Relaxed structures from a DFT study of the aqueous equilibrium [SiF4(H2O)2] + F⁻ ⇌ [SiF5(H2O)]⁻ + H2O

They can include metastable forms and fragments. Learned potentials proposed many of the starting structures.

A dissolved species (4 F, 4 H, 2 O and 1 Si atoms, singlet), relaxed in B3LYP-D4 in a continuum of water:
11
pbc="F F F"
Si -0.048 -0.057 0.029
F -0.116 -0.85 1.493
F -1.34 -0.954 -0.519
F 1.335 0.737 0.52
F -0.068 0.839 -1.378
O -1.181 1.245 0.775
O 1.07 -1.377 -0.709
H -1.154 2.147 0.407
H -1.215 1.317 1.746
H 0.724 -1.91 -1.448
H 1.992 -1.137 -0.915

A dissolved species (4 F and 1 Si atoms, singlet), relaxed in B3LYP-D4 in a continuum of water:
5
pbc="F F F"
Si 0 0 0
F 1.079 1.096 -0.32
F 0.05 -0.354 1.53
F 0.298 -1.29 -0.846
F -1.427 0.548 -0.364

A dissolved species (4 F, 4 H, 2 O and 1 Si atoms, singlet), relaxed in B3LYP-D4 in a continuum of water:
11
pbc="F F F"
Si -0.431 0.532 -0.262
F -0.288 1.205 -1.766
F 0.711 1.509 0.436
F -1.361 -0.742 -0.77
F -1.712 1.457 0.215
O -0.469 -0.351 1.45
O 1.066 -0.636 -0.656
H 0.283 -0.208 2.051
H -0.683 -1.301 1.465
H 0.952 -1.257 -1.398
H 1.933 -0.207 -0.766

A dissolved species (4 F, 2 H, 1 O and 1 Si atoms, singlet), relaxed in B3LYP-D4 in a continuum of water:
8
pbc="F F F"
Si 0.654 -0.14 0.195
F 1.089 1.156 -0.648
F 0.324 -1.485 -0.618
F 2.186 -0.563 0.583
F 0.151 -0.056 1.717
O -1.148 0.463 -0.216
H -1.896 -0.059 0.129
H -1.36 0.683 -1.142

A dissolved species (4 F, 4 H, 2 O and 1 Si atoms, singlet), relaxed in B3LYP-D4 in a continuum of water:
11
pbc="F F F"
Si -0.189 -0.718 -0.327
F -0.593 0.216 -1.635
F 0.311 -1.283 1.149
F 0.697 -1.804 -1.199
F -1.589 -1.593 -0.345
O -1.103 0.642 0.704
O 1.379 0.414 -0.224
H -0.82 0.792 1.623
H -1.255 1.511 0.293
H 1.795 0.552 0.646
H 1.365 1.271 -0.686

A dissolved species with 12 outer waters (4 F, 28 H, 14 O and 1 Si atoms, singlet), relaxed in B3LYP-D4 in a continuum of water:
47
pbc="F F F"
Si -0.242 1.493 0.344
F -0.019 2.785 -0.73
F 0.913 2.08 1.398
F -1.32 0.741 -0.733
F -1.486 2.294 1.124
O -0.501 0.053 1.466
O 1.101 0.582 -0.508
H 0.093 -0.022 2.292
H -0.584 -0.886 1.056
H 0.946 -0.269 -1.024
H 2.029 0.561 -0.109
O 0.895 -0.182 3.623
H 1.851 0.061 3.491
H 0.899 -1.109 3.908
O -3.085 0.128 2.745
H -2.168 0.15 2.402
H -3.161 -0.729 3.19
O 3.539 0.571 0.425
H 4.065 -0.148 0.042
H 3.913 1.418 0.046
O 3.434 0.607 3.168
H 3.546 0.574 2.186
H 4.13 0.036 3.525
O 4.305 2.917 -0.587
H 3.571 3.103 -1.227
H 5.114 2.911 -1.12
O -3.909 -0.039 0.09
H -3.088 0.33 -0.287
H -3.763 0.037 1.062
O 2.175 3.388 -2.235
H 2.177 2.805 -3.01
H 1.381 3.125 -1.723
O -3.21 -2.65 -3.081
H -3.317 -2.71 -2.1
H -4.09 -2.423 -3.417
O 0.678 -1.631 -1.842
H -0.023 -1.357 -2.498
H 1.413 -2.011 -2.346
O -1.356 -0.636 -3.249
H -2.073 -1.318 -3.215
H -1.533 -0.04 -2.5
O -3.29 -2.626 -0.343
H -3.614 -1.703 -0.151
H -3.879 -3.224 0.142
O -0.675 -2.306 0.472
H -0.172 -2.241 -0.369
H -1.609 -2.487 0.203

A dissolved species (5 F and 1 Si atoms, charge -1, singlet), relaxed in B3LYP-D4 in a continuum of water:
6
pbc="F F F"
Si 0 0 0
F 0.365 -1.169 -1.148
F -1.363 -0.811 0.389
F -0.03 1.139 -1.169
F -0.369 1.168 1.149
F 1.397 -0.326 0.778

A dissolved species (5 F, 2 H, 1 O and 1 Si atoms, charge -1, singlet), relaxed in B3LYP-D4 in a continuum of water:
9
pbc="F F F"
Si 0.435 -0.467 -0.052
F -0.27 -0.716 -1.56
F 1.395 -1.829 -0.099
F -0.858 -1.275 0.674
F 1.6 0.515 -0.769
F 0.951 0.044 1.466
O -0.717 1.18 0.001
H -1.023 1.423 0.892
H -1.513 1.124 -0.554

A dissolved species with 12 outer waters (5 F, 26 H, 13 O and 1 Si atoms, charge -1, singlet), relaxed in B3LYP-D4 in a continuum of water:
45
pbc="F F F"
Si 1.56 -0.427 1.736
F 1.388 -0.848 0.095
F 3.143 -1.033 1.76
F 0.952 -1.952 2.191
F 2.104 1.111 1.247
F 1.669 0.059 3.357
O -0.164 0.18 1.733
H -0.381 1.136 2.02
H -0.755 -0.074 0.951
O 1.142 -3.203 -1.169
H 1.283 -2.312 -0.783
H 0.346 -3.504 -0.686
O -2.57 1.55 -3.392
H -2.874 1.689 -2.464
H -2.317 2.431 -3.708
O 1.079 2.067 -1.178
H 1.47 1.672 -0.374
H 0.638 1.321 -1.646
O -0.404 0.105 -2.466
H -0.127 -0.681 -2.996
H -1.123 0.566 -2.959
O -1.04 3.481 -0.108
H -1.819 2.919 -0.31
H -0.28 3.007 -0.529
O -1.017 -3.156 0.653
H -1.583 -3.782 1.129
H -0.38 -2.814 1.315
O -1.706 -0.594 -0.209
H -1.648 -1.557 -0.016
H -1.202 -0.44 -1.053
O -0.752 2.578 2.452
H 0.066 2.869 2.914
H -0.789 3.042 1.577
O 0.457 -2.225 -3.656
H 0.681 -2.678 -2.805
H -0.266 -2.746 -4.036
O 1.575 2.772 3.965
H 2.337 3.239 3.589
H 1.734 1.828 3.761
O -3.159 1.7 -0.686
H -2.834 0.818 -0.396
H -4.049 1.794 -0.316
O 3.492 -3.579 0.555
H 2.725 -3.618 -0.049
H 3.399 -2.71 0.991

A dissolved species with 12 outer waters (5 F, 24 H, 12 O and 1 Si atoms, charge -1, singlet), relaxed in B3LYP-D4 in a continuum of water:
42
pbc="F F F"
Si -0.234 -3.782 -0.812
F -1.436 -4.963 -0.802
F -0.784 -3.199 0.599
F -0.788 -3.21 -2.225
F 0.972 -2.576 -0.814
F 0.915 -4.924 -0.82
O 1.244 4.424 2.328
H 0.727 4.207 3.118
H 1.907 3.69 2.246
O 2.145 -1.498 -3.127
H 1.728 -1.868 -2.325
H 1.594 -1.817 -3.858
O 0.699 -0.292 0.802
H 1.043 0.472 0.268
H 0.85 -1.087 0.259
O 3.04 2.407 1.849
H 2.688 2.209 0.95
H 2.79 1.613 2.375
O 1.666 1.87 -0.497
H 1.893 1.712 -1.446
H 0.99 2.594 -0.464
O -2.033 0.016 1.105
H -2.464 -0.517 0.396
H -1.063 -0.118 0.984
O 2.17 0.044 3.084
H 1.603 -0.167 2.3
H 1.548 0.189 3.812
O -4.02 -3.991 -0.423
H -4.282 -4.129 0.5
H -3.162 -4.45 -0.51
O 2.286 1.248 -3.093
H 2.25 0.259 -3.122
H 3.198 1.474 -3.333
O -0.132 3.877 -0.047
H -0.988 3.442 0.183
H 0.275 4.12 0.817
O -2.527 2.617 0.522
H -2.962 2.996 1.3
H -2.358 1.665 0.758
O -3.295 -1.371 -0.929
H -4.099 -0.894 -1.184
H -3.596 -2.29 -0.728
